Relaxed surfaces of K2Ti5N7 (R-3m)

Miller indices refer to the conventional cell with roughly a = 3.0 Å, c = 59.9 Å. A slab's termination, or an adsorbate's site, needn't be the most stable one. Unless it was free, the lattice is the bulk crystal's, which may come from another functional.

A (0 1 -1 14) slab (10 K, 35 N and 25 Ti atoms), relaxed in r2SCAN:
70
Lattice="3.0364 0 0 0 23.4375 0 0 0 25.3514" pbc="T T F"
K 1.518 7.404 7.518
K 1.518 17.65 7.633
N 0 4.937 7.785
N 0 15.191 7.855
Ti 1.518 3.847 8.131
N 0 2.099 8.231
Ti 1.518 14.086 8.182
N 0 12.37 8.257
N 0 22.73 8.4
Ti 1.518 0.75 8.451
N 0 9.612 8.479
Ti 1.518 10.98 8.485
N 0 19.927 8.528
Ti 1.518 21.182 8.606
N 1.518 3.725 10.092
N 1.518 13.928 10.152
K 0 6.024 10.268
K 0 16.242 10.333
N 1.518 0.855 10.398
Ti 0 2.491 10.371
Ti 0 9.391 10.405
N 1.518 11.045 10.394
Ti 0 12.703 10.403
Ti 0 19.641 10.557
N 1.518 21.285 10.561
Ti 0 22.775 10.556
N 1.518 8.198 10.734
N 1.518 18.424 10.761
N 0 2.309 12.342
N 0 12.474 12.36
Ti 1.518 1.054 12.578
K 1.518 4.586 12.649
Ti 1.518 11.224 12.641
N 0 22.901 12.638
Ti 1.518 8.115 12.711
N 0 9.669 12.676
K 1.518 14.753 12.702
N 0 19.875 12.714
Ti 1.518 21.388 12.676
Ti 1.518 18.285 12.773
N 0 6.864 12.992
N 0 17.03 13.009
N 1.518 0.914 14.59
N 1.518 11.14 14.617
Ti 0 20.001 14.795
N 1.518 21.491 14.79
Ti 0 23.135 14.794
Ti 0 6.635 14.949
Ti 0 9.948 14.946
K 0 3.096 15.018
N 1.518 8.293 14.958
Ti 0 16.848 14.98
N 1.518 18.483 14.953
K 0 13.315 15.084
N 1.518 5.41 15.2
N 1.518 15.613 15.259
Ti 1.518 21.594 16.745
N 0 22.849 16.823
Ti 1.518 8.359 16.867
N 0 9.726 16.873
Ti 1.518 18.588 16.9
N 0 20.046 16.951
N 0 6.969 17.094
N 0 17.239 17.121
Ti 1.518 5.253 17.169
Ti 1.518 15.492 17.221
N 0 4.148 17.496
N 0 14.402 17.566
K 1.518 1.688 17.718
K 1.518 11.935 17.834
